Relaxed surfaces of CuRh4Zn5 (P4/m)

Miller indices refer to the conventional cell with roughly a = 6.6 Å, c = 3.0 Å. A slab's termination, or an adsorbate's site, needn't be the most stable one. Unless it was free, the lattice is the bulk crystal's, which may come from another functional.

A (211) slab (5 Cu, 20 Rh and 25 Zn atoms), relaxed in r2SCAN:
50
Lattice="7.2429 0 0 -2.5698 8.5893 0 0 0 22.893" pbc="T T F"
Zn 3.522 2.634 7.134
Zn 5.913 4.355 7.132
Zn 1.191 0.926 7.157
Zn 1.069 6.075 7.177
Zn 3.429 7.748 7.172
Rh 3.627 0.102 7.291
Cu 5.966 1.777 7.321
Rh 1.045 3.481 7.281
Rh -1.366 6.947 7.295
Rh 3.511 5.16 7.35
Rh 7.142 0.164 9.253
Rh 2.354 1.879 9.326
Cu 4.683 3.544 9.309
Rh -0.24 5.249 9.32
Zn 4.716 0.957 9.364
Zn -0.108 2.712 9.353
Zn 2.229 4.413 9.353
Zn 4.626 6.142 9.352
Rh 2.219 6.954 9.368
Zn -0.217 7.864 9.354
Zn 1.052 1.053 11.446
Rh 5.853 1.949 11.385
Cu 3.388 5.348 11.446
Zn 0.946 6.199 11.44
Rh -1.519 7.041 11.435
Zn 3.347 7.941 11.427
Rh 3.493 0.157 11.508
Zn 3.429 2.755 11.466
Rh 1.052 3.654 11.458
Zn 5.831 4.497 11.453
Zn 4.63 1.15 13.529
Zn -0.25 2.832 13.539
Rh 4.558 3.742 13.525
Zn 2.15 4.554 13.541
Zn 4.547 6.282 13.54
Zn -0.359 7.984 13.54
Rh 6.993 0.227 13.567
Rh 2.205 1.943 13.64
Rh -0.226 5.447 13.573
Cu 2.094 7.152 13.584
Rh 3.266 5.536 15.542
Cu 3.381 0.33 15.572
Rh 5.719 2.005 15.602
Rh 0.9 3.749 15.598
Rh -1.512 7.215 15.612
Zn 0.913 1.18 15.736
Zn 3.347 2.948 15.721
Zn 5.707 4.62 15.716
Zn 0.863 6.34 15.761
Zn 3.255 8.062 15.759

A (211) slab with H added as an adsorbate (5 Cu, 1 H, 20 Rh and 25 Zn atoms), relaxed in r2SCAN with the first 30 atoms held:
51
Lattice="7.2429 0 0 -2.5698 8.5893 0 0 0 22.893" pbc="T T F"
Zn 1.191 0.926 5.907
Zn 3.522 2.634 5.884
Zn 5.913 4.355 5.882
Zn 1.069 6.075 5.927
Zn 3.429 7.748 5.922
Rh 3.627 0.102 6.041
Rh 1.045 3.481 6.031
Rh -1.366 6.947 6.045
Cu 5.966 1.777 6.071
Rh 3.511 5.16 6.1
Rh 7.142 0.164 8.003
Zn 4.716 0.957 8.114
Rh 2.354 1.879 8.076
Zn -0.108 2.712 8.103
Cu 4.683 3.544 8.059
Zn 2.229 4.413 8.103
Rh -0.24 5.249 8.07
Zn 4.626 6.142 8.102
Rh 2.219 6.954 8.118
Zn -0.217 7.864 8.104
Rh 5.853 1.949 10.135
Zn 1.052 1.053 10.196
Zn 3.429 2.755 10.216
Rh 1.052 3.654 10.208
Zn 5.831 4.497 10.203
Cu 3.388 5.348 10.196
Zn 0.946 6.199 10.19
Rh -1.519 7.041 10.185
Zn 3.347 7.941 10.177
Rh 3.493 0.157 10.258
Rh 6.993 0.226 12.307
Zn 4.631 1.15 12.279
Zn -0.239 2.837 12.282
Rh 4.557 3.743 12.273
Zn 2.147 4.548 12.319
Rh -0.227 5.447 12.322
Zn 4.536 6.275 12.277
Cu 2.089 7.153 12.33
Zn -0.357 7.982 12.29
Rh 2.202 1.938 12.386
Cu 3.379 0.331 14.322
Rh 5.75 2.029 14.337
Rh 3.265 5.546 14.345
Rh -1.545 7.196 14.344
Rh 0.894 3.739 14.419
Zn 0.925 1.158 14.478
Zn 3.359 2.933 14.462
Zn 5.704 4.62 14.458
Zn 0.841 6.364 14.511
Zn 3.245 8.087 14.508
H 2.011 4.758 15.276

A (211) slab with H added as an adsorbate (5 Cu, 1 H, 20 Rh and 25 Zn atoms), relaxed in r2SCAN with the first 30 atoms held:
51
Lattice="7.2429 0 0 -2.5698 8.5893 0 0 0 22.893" pbc="T T F"
Zn 1.191 0.926 5.907
Zn 3.522 2.634 5.884
Zn 5.913 4.355 5.882
Zn 1.069 6.075 5.927
Zn 3.429 7.748 5.922
Rh 3.627 0.102 6.041
Rh 1.045 3.481 6.031
Rh -1.366 6.947 6.045
Cu 5.966 1.777 6.071
Rh 3.511 5.16 6.1
Rh 7.142 0.164 8.003
Zn 4.716 0.957 8.114
Rh 2.354 1.879 8.076
Zn -0.108 2.712 8.103
Cu 4.683 3.544 8.059
Zn 2.229 4.413 8.103
Rh -0.24 5.249 8.07
Zn 4.626 6.142 8.102
Rh 2.219 6.954 8.118
Zn -0.217 7.864 8.104
Rh 5.853 1.949 10.135
Zn 1.052 1.053 10.196
Zn 3.429 2.755 10.216
Rh 1.052 3.654 10.208
Zn 5.831 4.497 10.203
Cu 3.388 5.348 10.196
Zn 0.946 6.199 10.19
Rh -1.519 7.041 10.185
Zn 3.347 7.941 10.177
Rh 3.493 0.157 10.258
Rh 6.993 0.227 12.314
Zn 4.618 1.136 12.283
Zn -0.248 2.83 12.29
Rh 4.568 3.736 12.268
Zn 2.159 4.551 12.292
Rh -0.217 5.447 12.328
Zn 4.572 6.286 12.282
Cu 2.091 7.146 12.332
Zn -0.365 7.985 12.3
Rh 2.204 1.944 12.387
Rh 3.305 5.567 14.267
Cu 3.376 0.361 14.375
Rh 5.697 2.002 14.35
Rh 0.906 3.742 14.356
Rh -1.478 7.23 14.444
Zn 0.887 1.19 14.478
Zn 3.343 2.973 14.468
Zn 5.719 4.612 14.462
Zn 0.898 6.301 14.527
Zn 3.259 8.071 14.502
H -0.166 7.822 15.325

A (211) slab with H added as an adsorbate (5 Cu, 1 H, 20 Rh and 25 Zn atoms), relaxed in r2SCAN with the first 30 atoms held:
51
Lattice="7.2429 0 0 -2.5698 8.5893 0 0 0 22.893" pbc="T T F"
Zn 1.191 0.926 5.907
Zn 3.522 2.634 5.884
Zn 5.913 4.355 5.882
Zn 1.069 6.075 5.927
Zn 3.429 7.748 5.922
Rh 3.627 0.102 6.041
Rh 1.045 3.481 6.031
Rh -1.366 6.947 6.045
Cu 5.966 1.777 6.071
Rh 3.511 5.16 6.1
Rh 7.142 0.164 8.003
Zn 4.716 0.957 8.114
Rh 2.354 1.879 8.076
Zn -0.108 2.712 8.103
Cu 4.683 3.544 8.059
Zn 2.229 4.413 8.103
Rh -0.24 5.249 8.07
Zn 4.626 6.142 8.102
Rh 2.219 6.954 8.118
Zn -0.217 7.864 8.104
Rh 5.853 1.949 10.135
Zn 1.052 1.053 10.196
Zn 3.429 2.755 10.216
Rh 1.052 3.654 10.208
Zn 5.831 4.497 10.203
Cu 3.388 5.348 10.196
Zn 0.946 6.199 10.19
Rh -1.519 7.041 10.185
Zn 3.347 7.941 10.177
Rh 3.493 0.157 10.258
Rh 6.983 0.23 12.324
Zn 4.622 1.159 12.278
Zn -0.266 2.838 12.286
Rh 4.542 3.758 12.278
Zn 2.142 4.563 12.293
Rh -0.228 5.455 12.329
Zn 4.553 6.293 12.288
Cu 2.09 7.166 12.332
Zn -0.36 7.995 12.289
Rh 2.188 1.96 12.387
Cu 3.376 0.341 14.313
Rh 0.892 3.717 14.348
Rh 3.28 5.548 14.312
Rh 5.714 1.99 14.356
Rh -1.464 7.206 14.368
Zn 0.914 1.168 14.489
Zn 3.344 2.957 14.474
Zn 5.71 4.617 14.465
Zn 0.878 6.303 14.544
Zn 3.293 8.057 14.544
H 2.773 6.359 15.626

A (211) slab with CH3 added as an adsorbate (1 C, 5 Cu, 3 H, 20 Rh and 25 Zn atoms), relaxed in r2SCAN with the first 30 atoms held:
54
Lattice="7.2429 0 0 -2.5698 8.5893 0 0 0 22.893" pbc="T T F"
Zn 1.191 0.926 5.907
Zn 3.522 2.634 5.884
Zn 5.913 4.355 5.882
Zn 1.069 6.075 5.927
Zn 3.429 7.748 5.922
Rh 3.627 0.102 6.041
Rh 1.045 3.481 6.031
Rh -1.366 6.947 6.045
Cu 5.966 1.777 6.071
Rh 3.511 5.16 6.1
Rh 7.142 0.164 8.003
Zn 4.716 0.957 8.114
Rh 2.354 1.879 8.076
Zn -0.108 2.712 8.103
Cu 4.683 3.544 8.059
Zn 2.229 4.413 8.103
Rh -0.24 5.249 8.07
Zn 4.626 6.142 8.102
Rh 2.219 6.954 8.118
Zn -0.217 7.864 8.104
Rh 5.853 1.949 10.135
Zn 1.052 1.053 10.196
Zn 3.429 2.755 10.216
Rh 1.052 3.654 10.208
Zn 5.831 4.497 10.203
Cu 3.388 5.348 10.196
Zn 0.946 6.199 10.19
Rh -1.519 7.041 10.185
Zn 3.347 7.941 10.177
Rh 3.493 0.157 10.258
Rh 6.992 0.229 12.307
Zn 4.652 1.16 12.3
Zn -0.241 2.843 12.332
Rh 4.557 3.731 12.261
Zn 2.129 4.524 12.298
Rh -0.217 5.446 12.324
Zn 4.541 6.279 12.285
Cu 2.09 7.151 12.319
Zn -0.354 7.984 12.293
Rh 2.214 1.945 12.374
Cu 3.412 0.344 14.324
Rh 3.21 5.524 14.268
Zn 0.962 1.144 14.417
Rh 5.747 2.024 14.448
Zn 5.651 4.654 14.406
Rh -1.529 7.209 14.36
Zn 3.349 2.947 14.47
Rh 0.847 3.727 14.521
Zn 0.842 6.357 14.507
Zn 3.251 8.057 14.501
C -0.102 2.797 16.198
H 6.111 2.305 16.307
H 0.571 2.124 16.732
H -0.208 3.716 16.784

A (130) slab (5 Cu, 20 Rh and 25 Zn atoms), relaxed in r2SCAN:
50
Lattice="3.0507 0 0 0 20.7734 0 0 0 22.7578" pbc="T T F"
Zn 1.525 4.101 7.116
Zn 1.525 12.497 7.072
Zn 1.525 8.433 7.171
Zn 1.525 16.554 7.208
Zn 1.525 20.735 7.165
Rh 0 2.044 7.255
Rh 0 10.509 7.334
Rh 0 18.651 7.291
Cu 0 6.259 7.429
Rh 0 14.467 7.382
Rh 0 4.19 9.169
Rh 0 8.288 9.217
Zn 1.525 2.067 9.287
Zn 1.525 10.403 9.311
Cu 0 12.475 9.304
Rh 0 16.648 9.348
Zn 1.525 18.686 9.328
Rh 0 20.724 9.312
Zn 1.525 6.239 9.393
Zn 1.525 14.542 9.361
Zn 1.525 4.157 11.316
Rh 0 10.42 11.327
Zn 1.525 0.012 11.36
Rh 0 2.12 11.369
Rh 0 6.199 11.431
Zn 1.525 8.309 11.379
Zn 1.525 12.462 11.441
Rh 0 14.499 11.389
Zn 1.525 16.607 11.398
Cu 0 18.696 11.379
Zn 1.525 2.077 13.396
Zn 1.525 6.215 13.446
Zn 1.525 10.38 13.365
Rh 0 16.668 13.445
Zn 1.525 18.706 13.429
Rh 0 20.744 13.41
Cu 0 4.143 13.454
Rh 0 8.331 13.541
Zn 1.525 14.551 13.471
Rh 0 12.429 13.589
Cu 0 10.359 15.329
Rh 0 2.152 15.376
Rh 0 6.11 15.424
Rh 0 14.575 15.503
Rh 0 18.741 15.466
Zn 1.525 0.065 15.55
Zn 1.525 8.186 15.587
Zn 1.525 12.517 15.642
Zn 1.525 16.657 15.593
Zn 1.525 4.122 15.686

A (130) slab with H added as an adsorbate (10 Cu, 1 H, 40 Rh and 50 Zn atoms), relaxed in r2SCAN with the first 60 atoms held:
101
Lattice="6.1013 0 0 0 20.7734 0 0 0 22.7578" pbc="T T F"
Zn 1.525 12.497 5.822
Zn 4.576 12.497 5.822
Zn 1.525 4.101 5.866
Zn 4.576 4.101 5.866
Zn 1.525 8.433 5.921
Zn 4.576 8.433 5.921
Zn 1.525 20.735 5.915
Zn 4.576 20.735 5.915
Rh 0 2.044 6.005
Rh 3.051 2.044 6.005
Zn 1.525 16.554 5.958
Zn 4.576 16.554 5.958
Rh 0 18.651 6.041
Rh 3.051 18.651 6.041
Rh 0 10.509 6.084
Rh 3.051 10.509 6.084
Rh 0 14.467 6.132
Rh 3.051 14.467 6.132
Cu 0 6.259 6.179
Cu 3.051 6.259 6.179
Rh 0 4.19 7.919
Rh 3.051 4.19 7.919
Zn 1.525 2.067 8.037
Zn 4.576 2.067 8.037
Rh 0 8.288 7.967
Rh 3.051 8.288 7.967
Zn 1.525 6.239 8.143
Zn 4.576 6.239 8.143
Zn 1.525 10.403 8.061
Zn 4.576 10.403 8.061
Cu 0 12.475 8.054
Cu 3.051 12.475 8.054
Zn 1.525 14.542 8.111
Zn 4.576 14.542 8.111
Rh 0 16.648 8.098
Rh 3.051 16.648 8.098
Zn 1.525 18.686 8.078
Zn 4.576 18.686 8.078
Rh 0 20.724 8.062
Rh 3.051 20.724 8.062
Zn 1.525 0.012 10.11
Zn 4.576 0.012 10.11
Rh 0 2.12 10.119
Rh 3.051 2.12 10.119
Zn 1.525 4.157 10.066
Zn 4.576 4.157 10.066
Zn 1.525 8.309 10.129
Zn 4.576 8.309 10.129
Rh 0 10.42 10.077
Rh 3.051 10.42 10.077
Rh 0 14.499 10.139
Rh 3.051 14.499 10.139
Zn 1.525 16.607 10.148
Zn 4.576 16.607 10.148
Cu 0 18.696 10.129
Cu 3.051 18.696 10.129
Rh 0 6.199 10.181
Rh 3.051 6.199 10.181
Zn 1.525 12.462 10.191
Zn 4.576 12.462 10.191
Zn 1.525 2.077 12.149
Zn 4.576 2.076 12.15
Zn 1.525 10.372 12.103
Zn 4.576 10.374 12.127
Cu 0 4.141 12.2
Cu 3.051 4.141 12.2
Zn 1.525 6.211 12.198
Zn 4.576 6.21 12.196
Zn 1.525 14.554 12.248
Zn 4.576 14.551 12.222
Rh 0.001 16.669 12.188
Rh 3.049 16.669 12.188
Zn 1.525 18.707 12.183
Zn 4.576 18.708 12.183
Rh 0 20.745 12.156
Rh 3.05 20.745 12.156
Rh -0.001 8.324 12.286
Rh 3.051 8.324 12.286
Rh 0 12.424 12.331
Rh 3.05 12.424 12.331
Rh 0 2.155 14.131
Rh 3.05 2.156 14.131
Cu 0.036 10.348 14.079
Cu 3.014 10.348 14.079
Rh 3.052 6.112 14.177
Rh 6.099 6.112 14.177
Rh 0.002 18.75 14.219
Rh 3.048 18.75 14.219
Zn 1.525 0.068 14.299
Zn 4.576 0.067 14.299
Zn 1.525 8.183 14.338
Zn 4.576 8.193 14.331
Rh 3.082 14.577 14.32
Rh 6.069 14.577 14.321
Zn 1.525 16.67 14.329
Zn 4.576 16.686 14.324
Zn 1.525 4.127 14.423
Zn 4.576 4.125 14.423
Zn 1.525 12.486 14.373
Zn 4.576 12.466 14.374
H 1.525 14.411 15.118

A (130) slab with CH3 added as an adsorbate (1 C, 10 Cu, 3 H, 40 Rh and 50 Zn atoms), relaxed in r2SCAN with the first 60 atoms held:
104
Lattice="6.1013 0 0 0 20.7734 0 0 0 22.7578" pbc="T T F"
Zn 1.525 12.497 5.822
Zn 4.576 12.497 5.822
Zn 1.525 4.101 5.866
Zn 4.576 4.101 5.866
Zn 1.525 8.433 5.921
Zn 4.576 8.433 5.921
Zn 1.525 20.735 5.915
Zn 4.576 20.735 5.915
Rh 0 2.044 6.005
Rh 3.051 2.044 6.005
Zn 1.525 16.554 5.958
Zn 4.576 16.554 5.958
Rh 0 18.651 6.041
Rh 3.051 18.651 6.041
Rh 0 10.509 6.084
Rh 3.051 10.509 6.084
Rh 0 14.467 6.132
Rh 3.051 14.467 6.132
Cu 0 6.259 6.179
Cu 3.051 6.259 6.179
Rh 0 4.19 7.919
Rh 3.051 4.19 7.919
Zn 1.525 2.067 8.037
Zn 4.576 2.067 8.037
Rh 0 8.288 7.967
Rh 3.051 8.288 7.967
Zn 1.525 6.239 8.143
Zn 4.576 6.239 8.143
Zn 1.525 10.403 8.061
Zn 4.576 10.403 8.061
Cu 0 12.475 8.054
Cu 3.051 12.475 8.054
Zn 1.525 14.542 8.111
Zn 4.576 14.542 8.111
Rh 0 16.648 8.098
Rh 3.051 16.648 8.098
Zn 1.525 18.686 8.078
Zn 4.576 18.686 8.078
Rh 0 20.724 8.062
Rh 3.051 20.724 8.062
Zn 1.525 0.012 10.11
Zn 4.576 0.012 10.11
Rh 0 2.12 10.119
Rh 3.051 2.12 10.119
Zn 1.525 4.157 10.066
Zn 4.576 4.157 10.066
Zn 1.525 8.309 10.129
Zn 4.576 8.309 10.129
Rh 0 10.42 10.077
Rh 3.051 10.42 10.077
Rh 0 14.499 10.139
Rh 3.051 14.499 10.139
Zn 1.525 16.607 10.148
Zn 4.576 16.607 10.148
Cu 0 18.696 10.129
Cu 3.051 18.696 10.129
Rh 0 6.199 10.181
Rh 3.051 6.199 10.181
Zn 1.525 12.462 10.191
Zn 4.576 12.462 10.191
Zn 1.525 2.083 12.148
Zn 1.525 10.378 12.124
Zn 4.576 10.382 12.102
Zn 4.576 2.083 12.15
Cu 0.001 4.147 12.2
Cu 3.05 4.147 12.2
Zn 1.525 6.217 12.197
Zn 4.576 6.214 12.198
Rh 3.06 16.667 12.183
Rh 6.092 16.667 12.182
Zn 1.525 18.709 12.188
Zn 4.576 18.715 12.174
Rh 0.001 20.751 12.155
Rh 3.05 20.75 12.155
Rh 3.052 8.328 12.282
Rh 6.1 8.328 12.282
Rh 3.053 12.439 12.33
Rh 6.099 12.439 12.329
Zn 1.526 14.568 12.256
Zn 4.575 14.556 12.266
Rh 0.003 2.166 14.13
Rh 3.047 2.166 14.13
Cu 3.088 10.354 14.073
Cu 6.064 10.355 14.073
Rh 0.001 6.124 14.178
Rh 3.049 6.124 14.178
Rh 3.07 18.766 14.216
Rh 6.081 18.766 14.216
Zn 1.525 0.069 14.299
Zn 4.576 0.09 14.299
Zn 1.525 8.206 14.325
Zn 4.576 8.195 14.335
Zn 1.525 12.446 14.337
Zn 1.524 16.723 14.289
Zn 4.575 16.664 14.323
Zn 1.525 4.138 14.423
Zn 4.576 4.136 14.421
Zn 4.576 12.523 14.377
Rh 0.029 14.593 14.367
Rh 3.017 14.591 14.371
C 1.52 14.04 15.998
H 0.627 14.604 16.364
H 2.4 14.609 16.378
H 1.517 13.082 16.53

A (130) slab with CH3 added as an adsorbate (1 C, 10 Cu, 3 H, 40 Rh and 50 Zn atoms), relaxed in r2SCAN with the first 60 atoms held:
104
Lattice="6.1013 0 0 0 20.7734 0 0 0 22.7578" pbc="T T F"
Zn 1.525 12.497 5.822
Zn 4.576 12.497 5.822
Zn 1.525 4.101 5.866
Zn 4.576 4.101 5.866
Zn 1.525 8.433 5.921
Zn 4.576 8.433 5.921
Zn 1.525 20.735 5.915
Zn 4.576 20.735 5.915
Rh 0 2.044 6.005
Rh 3.051 2.044 6.005
Zn 1.525 16.554 5.958
Zn 4.576 16.554 5.958
Rh 0 18.651 6.041
Rh 3.051 18.651 6.041
Rh 0 10.509 6.084
Rh 3.051 10.509 6.084
Rh 0 14.467 6.132
Rh 3.051 14.467 6.132
Cu 0 6.259 6.179
Cu 3.051 6.259 6.179
Rh 0 4.19 7.919
Rh 3.051 4.19 7.919
Zn 1.525 2.067 8.037
Zn 4.576 2.067 8.037
Rh 0 8.288 7.967
Rh 3.051 8.288 7.967
Zn 1.525 6.239 8.143
Zn 4.576 6.239 8.143
Zn 1.525 10.403 8.061
Zn 4.576 10.403 8.061
Cu 0 12.475 8.054
Cu 3.051 12.475 8.054
Zn 1.525 14.542 8.111
Zn 4.576 14.542 8.111
Rh 0 16.648 8.098
Rh 3.051 16.648 8.098
Zn 1.525 18.686 8.078
Zn 4.576 18.686 8.078
Rh 0 20.724 8.062
Rh 3.051 20.724 8.062
Zn 1.525 0.012 10.11
Zn 4.576 0.012 10.11
Rh 0 2.12 10.119
Rh 3.051 2.12 10.119
Zn 1.525 4.157 10.066
Zn 4.576 4.157 10.066
Zn 1.525 8.309 10.129
Zn 4.576 8.309 10.129
Rh 0 10.42 10.077
Rh 3.051 10.42 10.077
Rh 0 14.499 10.139
Rh 3.051 14.499 10.139
Zn 1.525 16.607 10.148
Zn 4.576 16.607 10.148
Cu 0 18.696 10.129
Cu 3.051 18.696 10.129
Rh 0 6.199 10.181
Rh 3.051 6.199 10.181
Zn 1.525 12.462 10.191
Zn 4.576 12.462 10.191
Zn 1.525 2.078 12.147
Zn 1.524 10.385 12.134
Zn 4.576 10.374 12.099
Zn 4.576 2.081 12.152
Cu 0 4.146 12.199
Cu 3.05 4.146 12.199
Zn 1.525 6.214 12.198
Zn 4.576 6.216 12.199
Rh 3.052 16.66 12.189
Rh 6.101 16.661 12.188
Zn 1.526 18.705 12.197
Zn 4.576 18.703 12.161
Rh 0 20.746 12.153
Rh 3.05 20.746 12.153
Rh 0.002 8.328 12.285
Rh 3.048 8.329 12.285
Rh 3.063 12.438 12.311
Rh 6.088 12.439 12.309
Zn 1.526 14.543 12.261
Zn 4.575 14.557 12.279
Rh 0.008 2.164 14.131
Rh 3.043 2.164 14.131
Cu 3.104 10.353 14.081
Cu 6.046 10.352 14.081
Rh 0.001 6.122 14.179
Rh 3.05 6.122 14.18
Rh 3.092 18.765 14.212
Rh 6.06 18.765 14.212
Zn 1.525 0.059 14.298
Zn 4.576 0.101 14.298
Zn 1.525 8.202 14.33
Zn 4.575 8.19 14.338
Zn 1.523 12.413 14.322
Zn 4.577 16.623 14.318
Zn 1.524 16.725 14.279
Zn 1.525 4.137 14.416
Zn 4.576 4.132 14.414
Zn 4.572 12.517 14.371
Rh 0.046 14.548 14.386
Rh 2.989 14.56 14.396
C 1.519 15.13 15.994
H 0.597 14.598 16.346
H 2.371 14.551 16.419
H 1.518 16.106 16.485

A (130) slab with CH3 added as an adsorbate (1 C, 10 Cu, 3 H, 40 Rh and 50 Zn atoms), relaxed in r2SCAN with the first 60 atoms held:
104
Lattice="6.1013 0 0 0 20.7734 0 0 0 22.7578" pbc="T T F"
Zn 1.525 12.497 5.822
Zn 4.576 12.497 5.822
Zn 1.525 4.101 5.866
Zn 4.576 4.101 5.866
Zn 1.525 8.433 5.921
Zn 4.576 8.433 5.921
Zn 1.525 20.735 5.915
Zn 4.576 20.735 5.915
Rh 0 2.044 6.005
Rh 3.051 2.044 6.005
Zn 1.525 16.554 5.958
Zn 4.576 16.554 5.958
Rh 0 18.651 6.041
Rh 3.051 18.651 6.041
Rh 0 10.509 6.084
Rh 3.051 10.509 6.084
Rh 0 14.467 6.132
Rh 3.051 14.467 6.132
Cu 0 6.259 6.179
Cu 3.051 6.259 6.179
Rh 0 4.19 7.919
Rh 3.051 4.19 7.919
Zn 1.525 2.067 8.037
Zn 4.576 2.067 8.037
Rh 0 8.288 7.967
Rh 3.051 8.288 7.967
Zn 1.525 6.239 8.143
Zn 4.576 6.239 8.143
Zn 1.525 10.403 8.061
Zn 4.576 10.403 8.061
Cu 0 12.475 8.054
Cu 3.051 12.475 8.054
Zn 1.525 14.542 8.111
Zn 4.576 14.542 8.111
Rh 0 16.648 8.098
Rh 3.051 16.648 8.098
Zn 1.525 18.686 8.078
Zn 4.576 18.686 8.078
Rh 0 20.724 8.062
Rh 3.051 20.724 8.062
Zn 1.525 0.012 10.11
Zn 4.576 0.012 10.11
Rh 0 2.12 10.119
Rh 3.051 2.12 10.119
Zn 1.525 4.157 10.066
Zn 4.576 4.157 10.066
Zn 1.525 8.309 10.129
Zn 4.576 8.309 10.129
Rh 0 10.42 10.077
Rh 3.051 10.42 10.077
Rh 0 14.499 10.139
Rh 3.051 14.499 10.139
Zn 1.525 16.607 10.148
Zn 4.576 16.607 10.148
Cu 0 18.696 10.129
Cu 3.051 18.696 10.129
Rh 0 6.199 10.181
Rh 3.051 6.199 10.181
Zn 1.525 12.462 10.191
Zn 4.576 12.462 10.191
Zn 1.523 2.069 12.148
Zn 4.578 2.069 12.148
Zn 1.529 10.372 12.115
Zn 4.572 10.372 12.111
Cu 0 4.138 12.2
Cu 3.051 4.136 12.199
Zn 1.526 6.208 12.196
Zn 4.575 6.208 12.197
Zn 1.514 14.546 12.238
Zn 4.587 14.547 12.238
Rh 0 16.652 12.193
Rh 3.05 16.653 12.193
Zn 1.532 18.697 12.185
Zn 4.569 18.697 12.185
Rh 0 20.727 12.155
Rh 3.051 20.74 12.156
Rh 0 8.321 12.285
Rh 3.05 8.321 12.285
Rh 3.051 12.432 12.322
Rh -0.001 12.424 12.352
Rh 0 2.144 14.13
Rh 3.051 2.15 14.129
Cu 6.096 10.346 14.066
Cu 3.055 10.355 14.08
Rh 0 6.111 14.176
Rh 3.05 6.106 14.177
Rh 0 18.741 14.22
Rh 3.05 18.739 14.225
Zn 1.528 0.059 14.298
Zn 4.573 0.058 14.298
Zn 1.528 8.189 14.332
Zn 4.573 8.187 14.333
Rh 3.05 14.583 14.257
Zn 1.523 16.662 14.326
Zn 4.577 16.663 14.326
Zn 1.523 4.119 14.419
Zn 4.578 4.12 14.419
Zn 1.55 12.504 14.374
Zn 4.55 12.505 14.375
Rh 6.099 14.568 14.393
C 6.094 14.191 16.452
H 6.07 13.149 16.772
H 0.898 14.657 16.843
H 5.21 14.697 16.843
